Relaxed crystal structures

PbSe (Fm-3m), relaxed in rev-vdW-DF2:
{"group": "Fm-3m", "cell": {"a": 6.166}, "sites": [["Pb", "4a", 0, 0, 0], ["Se", "4b", 0.5, 0.5, 0.5]]}

PbSnTe2 (R-3m), relaxed in rev-vdW-DF2:
{"group": "R-3m", "cell": {"a": 4.559, "c": 22.349}, "sites": [["Pb", "3a", 0, 0, 0], ["Sn", "3b", 0, 0, 0.5], ["Te", "6c", 0, 0, 0.2474]]}

TlPbSe2 (Pmmn), relaxed in rev-vdW-DF2:
{"group": "Pmmn", "origin": 2, "cell": {"a": 4.321, "b": 6.029, "c": 8.779}, "sites": [["Tl", "2a", 0.25, 0.25, 0.126], ["Pb", "2a", 0.25, 0.25, 0.6252], ["Se", "2b", 0.25, 0.75, 0.1264], ["Se", "2b", 0.25, 0.75, 0.6206]]}

BaCaPb (Pnma), relaxed in rev-vdW-DF2:
{"group": "Pnma", "cell": {"a": 8.862, "b": 5.322, "c": 9.684}, "sites": [["Ba", "4c", 0.0205, 0.25, 0.1822], ["Ca", "4c", 0.1449, 0.25, 0.5721], ["Pb", "4c", 0.2746, 0.25, 0.8922]]}

Sc2PbS (R3m), relaxed in rev-vdW-DF2:
{"group": "R3m", "cell": {"a": 3.577, "c": 22.872}, "sites": [["Sc", "3a", 0, 0, 0], ["Sc", "3a", 0, 0, 0.2055], ["Pb", "3a", 0, 0, 0.4353], ["S", "3a", 0, 0, 0.6035]]}

Pb6S5 (C2/m), relaxed in rev-vdW-DF2:
{"group": "C2/m", "cell": {"a": 7.179, "b": 12.421, "c": 7.229, "beta": 109.25}, "sites": [["Pb", "4i", 0.259, 0, 0.7478], ["Pb", "8j", 0.2394, 0.3402, 0.7406], ["S", "2a", 0, 0, 0], ["S", "4g", 0, 0.3267, 0], ["S", "4h", 0, 0.1664, 0.5]]}

Sc2PbS (P63/mmc), relaxed in rev-vdW-DF2:
{"group": "P6_3/mmc", "cell": {"a": 3.6, "c": 14.993}, "sites": [["Sc", "4f", "1/3", "2/3", 0.0961], ["Pb", "2d", "1/3", "2/3", 0.75], ["S", "2a", 0, 0, 0]]}

TlPbSe2 (R-3m), relaxed in rev-vdW-DF2:
{"group": "R-3m", "cell": {"a": 4.32, "c": 21.236}, "sites": [["Pb", "3a", 0, 0, 0], ["Tl", "3b", 0, 0, 0.5], ["Se", "6c", 0, 0, 0.2515]]}
